CaRuNi3O8 (R-3m)

This crystal was modelled from BaFeNi3O8 (R-3m; itself a constructed crystal) by replacing Fe by Ru, then replacing Ba by Ca.

How was it computed?
The geometry is from r2SCAN (VASP, 520 eV cutoff) under symmetry constraints. Single-point runs followed with SOGGA11 (VASP). Values from PBEsol (VASP) and the machine-learned potential SevenNet-0 follow a separate relaxation.

Computing times, on virtual CPUs of a shared Intel Xeon server
Method | k-points | One run
r2SCAN (VASP) | 7×7×7 | not given
PBEsol (VASP) | 7×7×7 | not given
SOGGA11 (VASP) | 7×7×7 | not given
SevenNet-0 | n/a | under 1 s on 1 CPU
PBEsol+DMFT (w2dynamics) | 8×8×8 | 25 min on 8 CPUs
One run is the wall time to compute the 13-atom cell from scratch, at fixed geometry with those k-points, plus any analysis of its bands, orbitals and charges, which differs between methods. DMFT's k-points and times are for primitive cells, which can have fewer atoms, and one run covers its bands and all the iterations of its loop.

r2SCAN tends to overstate a metal's moments. r2SCAN often misses the gap of magnetic compounds like this one. SOGGA11 is a GGA of the Minnesota family, which keeps the gradient expansion to second order and was otherwise fitted to molecules. The density of states is a broadened average over interpolated bands, and can be 20% or more from the value at the Fermi level itself. The spins were started parallel, and another order may lie lower.

Where are the atoms?
data_CaRuNi3O8
_symmetry_space_group_name_H-M 'R-3m'
_symmetry_Int_Tables_number 166
_cell_length_a 5.764
_cell_length_b 5.764
_cell_length_c 16.483
_cell_angle_alpha 90
_cell_angle_beta 90
_cell_angle_gamma 120
loop_
_atom_site_label
_atom_site_fract_x
_atom_site_fract_y
_atom_site_fract_z
O1 0 0 0.2176
O2 0.1707 0.3414 0.101
Ru1 0 0 0.5
Ni1 0 0.5 0.5
Ca1 0 0 0

What does the calculation predict?
Property | Method and value
Formation energy (eV/atom) | r2SCAN gives −1.405
Spin moment per atom (μB) | r2SCAN gives 0.45, PBEsol gives 0.12, SOGGA11 gives 0.30
Volume per atom (Å³) | r2SCAN gives 12.16, SevenNet-0 gives 12.49
Density of states within 0.4 eV of E_F (states/eV per atom) | r2SCAN gives 0.31, PBEsol gives 0.69, SOGGA11 gives 0.58

It has no band gap in r2SCAN, and the states at the Fermi level are mainly Ni d, O p and Ru d. Dynamical mean-field theory (PBEsol+DMFT in w2dynamics; U = 8.9 eV and J = 0.93 eV on Ni d; U = 4.8 eV and J = 0.62 eV on Ru d; a static U of 8 eV on O p) describes the paramagnet at 600 K. Such results depend on U and J, and some true Mott insulators stay metals. The paramagnet is a metal whose carriers scatter off the localised d electrons of Ru, so no mass enhancement is given. It has unscreened d moments of up to 2.2 μB.

What is known of its stability?
At 0 K, SevenNet-0 finds it unstable, with imaginary vibration at the zone centre (down to 164i cm⁻¹).